Relaxed surfaces of BaY2S4 (Pnma)

Miller indices refer to the conventional cell with roughly a = 12.2 Å, b = 4.0 Å, c = 14.5 Å. A slab's termination, or an adsorbate's site, needn't be the most stable one. Unless it was free, the lattice is the bulk crystal's, which may come from another functional.

A (100) slab (4 Ba, 16 S and 8 Y atoms), relaxed in r2SCAN+rVV10:
28
Lattice="4.0307 0 0 0 14.4958 0 0 0 27.8311" pbc="T T F"
Ba 1.008 2.468 8.24
S 3.023 4.718 8.393
S 3.023 0.297 9.251
S 1.008 8.347 9.733
Y 1.008 5.748 9.999
Y 1.008 13.06 10.12
S 3.023 11.457 10.633
S 1.008 3.103 11.209
Y 3.023 8.803 11.418
S 3.023 6.118 11.857
Y 3.023 1.505 11.99
S 1.008 14.162 12.461
S 1.008 9.602 13.309
Ba 3.023 12.083 13.872
Ba 1.008 4.835 13.959
S 3.023 2.354 14.522
S 3.023 6.914 15.37
Y 1.008 8.753 15.841
S 1.008 13.366 15.974
Y 1.008 1.555 16.413
S 3.023 10.351 16.622
S 1.008 4.209 17.198
Y 3.023 5.812 17.711
Y 3.023 12.996 17.832
S 3.023 1.099 18.098
S 1.008 7.545 18.58
S 1.008 11.966 19.438
Ba 3.023 9.716 19.591

A (001) slab (4 Ba, 16 S and 8 Y atoms), relaxed in r2SCAN+rVV10:
28
Lattice="4.0307 0 0 0 12.2159 0 0 0 29.3407" pbc="T T F"
S 3.023 0.044 8.058
S 1.008 8.664 8.732
Ba 3.023 2.822 9.064
Y 1.008 11.289 9.473
Y 3.023 7.228 9.587
S 1.008 5.199 9.671
S 1.008 1.528 10.914
S 3.023 10.631 11.42
S 3.023 7.022 12.193
Y 1.008 5.158 12.501
Y 3.023 0.81 12.645
S 3.023 3.512 13.377
Ba 1.008 9.219 13.382
S 1.008 0.165 14.32
S 1.008 6.273 15.021
Ba 1.008 3.111 15.958
S 3.023 9.62 15.964
Y 3.023 6.918 16.696
Y 1.008 11.266 16.839
S 3.023 0.915 17.147
S 3.023 4.523 17.921
S 1.008 7.635 18.427
S 1.008 11.307 19.67
Y 3.023 1.12 19.753
Y 1.008 5.181 19.868
Ba 3.023 8.93 20.277
S 1.008 2.556 20.609
S 3.023 6.152 21.282

A (101) slab (8 Ba, 32 S and 16 Y atoms), relaxed in r2SCAN+rVV10 with the first 32 atoms held:
56
Lattice="4.0307 0 0 0 18.9567 0 0 0 35.5161" pbc="T T F"
S 1.008 3.308 12.362
Y 1.008 0.667 13.156
S 1.008 9.692 13.315
Ba 3.023 15.137 13.906
S 3.023 6.024 14.397
Y 3.023 11.214 14.423
S 3.023 1.501 14.843
S 1.008 17.455 14.761
Y 1.008 7.743 15.18
S 1.008 12.933 15.207
Ba 1.008 3.82 15.697
S 3.023 9.264 16.288
Y 3.023 18.289 16.448
S 3.023 15.649 17.241
S 1.008 6.513 17.648
Y 1.008 13.922 17.786
S 3.023 3.208 18.085
S 1.008 18.77 18.275
S 3.023 12.171 18.519
Ba 1.008 9.713 18.718
Y 3.023 5.684 19.258
Y 1.008 2.189 19.687
Ba 3.023 17.115 20.226
S 1.008 14.658 20.425
S 3.023 8.058 20.67
S 1.008 4.665 20.859
Y 3.023 12.907 21.158
S 3.023 1.359 21.296
S 1.008 11.18 21.703
Y 1.008 8.539 22.497
S 1.008 17.565 22.656
Ba 3.023 4.052 23.247
S 3.023 7.862 8.19
S 1.008 17.982 8.41
Y 1.008 6.25 8.654
S 3.023 14.315 8.833
S 3.023 4.297 9.106
Ba 1.008 1.807 9.45
Y 3.023 16.899 9.715
Y 1.008 13.626 10.376
Ba 3.023 9.203 10.968
S 1.008 6.795 11.227
S 3.023 0.282 11.352
S 1.008 15.909 11.583
Y 3.023 4.98 11.842
S 3.023 12.311 11.849
Y 3.023 0.206 23.862
S 3.023 13.807 23.946
S 3.023 9.594 23.963
S 1.008 6.496 24.385
S 1.008 1.914 24.453
Y 1.008 15.8 24.491
Ba 1.008 11.602 24.995
S 3.023 17.061 25.642
Y 3.023 7.865 25.894
S 1.008 9.135 27.001

A (302) slab (12 Ba, 48 S and 24 Y atoms), relaxed in r2SCAN+rVV10 with the first 28 atoms held:
84
Lattice="4.0307 0 0 0 49.8805 0 0 0 26.1038" pbc="T T F"
S 3.023 19.455 11.45
S 3.023 1.467 11.598
S 1.008 9.799 11.632
S 3.023 33.795 11.553
S 1.008 37.124 11.743
S 3.023 5.993 12.007
S 1.008 25.983 12.446
Ba 3.023 28.435 12.711
Y 3.023 24.126 12.838
Y 3.023 48.917 12.769
Ba 1.008 3.585 12.872
Y 1.008 32.494 12.935
Y 3.023 11.086 13.005
S 1.008 22.327 13.05
Y 1.008 7.535 13.099
S 3.023 46.174 13.054
Ba 3.023 15.037 13.232
Y 3.023 36.008 13.168
Y 1.008 19.585 13.335
Y 1.008 44.376 13.266
Ba 1.008 40.067 13.393
S 3.023 42.519 13.658
S 1.008 12.628 14.097
S 3.023 31.377 14.361
S 3.023 8.822 14.472
S 1.008 17.154 14.506
S 1.008 34.707 14.551
S 1.008 49.047 14.654
S 3.023 32.522 7.998
S 3.023 15.068 8.058
S 1.008 41.171 8.224
S 1.008 18.803 8.345
S 3.023 49.498 8.355
S 3.023 37.19 8.545
S 1.008 7.266 8.763
Ba 1.008 34.69 9.146
Ba 3.023 9.49 9.339
S 1.008 3.683 9.424
Y 3.023 5.406 9.373
Y 3.023 17.483 9.416
S 3.023 27.652 9.361
Y 3.023 30.541 9.417
Y 1.008 14.119 9.457
Y 1.008 38.684 9.465
Y 1.008 0.751 9.643
Y 3.023 42.156 9.603
Ba 3.023 46.585 9.693
Y 1.008 25.908 9.827
Ba 1.008 21.334 9.928
S 3.023 23.98 9.95
S 1.008 44.065 10.472
S 3.023 12.504 10.622
S 1.008 16.136 11.042
S 1.008 30.379 11.11
S 3.023 40.031 11.053
S 1.008 48.3 11.088
S 3.023 20.202 15.016
S 3.023 38.123 14.994
S 3.023 2.485 15.061
S 1.008 28.471 15.051
S 1.008 6.117 15.482
S 3.023 24.437 15.632
S 1.008 44.521 16.154
Ba 3.023 47.168 16.176
Y 3.023 42.594 16.277
Ba 1.008 21.917 16.411
Y 3.023 17.87 16.461
Y 1.008 26.345 16.501
Y 3.023 4.503 16.647
Y 3.023 29.818 16.639
Y 1.008 1.138 16.688
Y 1.008 13.215 16.731
S 3.023 14.938 16.68
Y 1.008 37.961 16.687
S 1.008 40.85 16.742
Ba 1.008 9.131 16.765
Ba 3.023 33.812 16.958
S 3.023 11.355 17.341
S 1.008 31.312 17.559
S 1.008 19.004 17.748
S 3.023 49.698 17.759
S 3.023 27.331 17.88
S 1.008 3.553 18.046
S 1.008 35.98 18.106
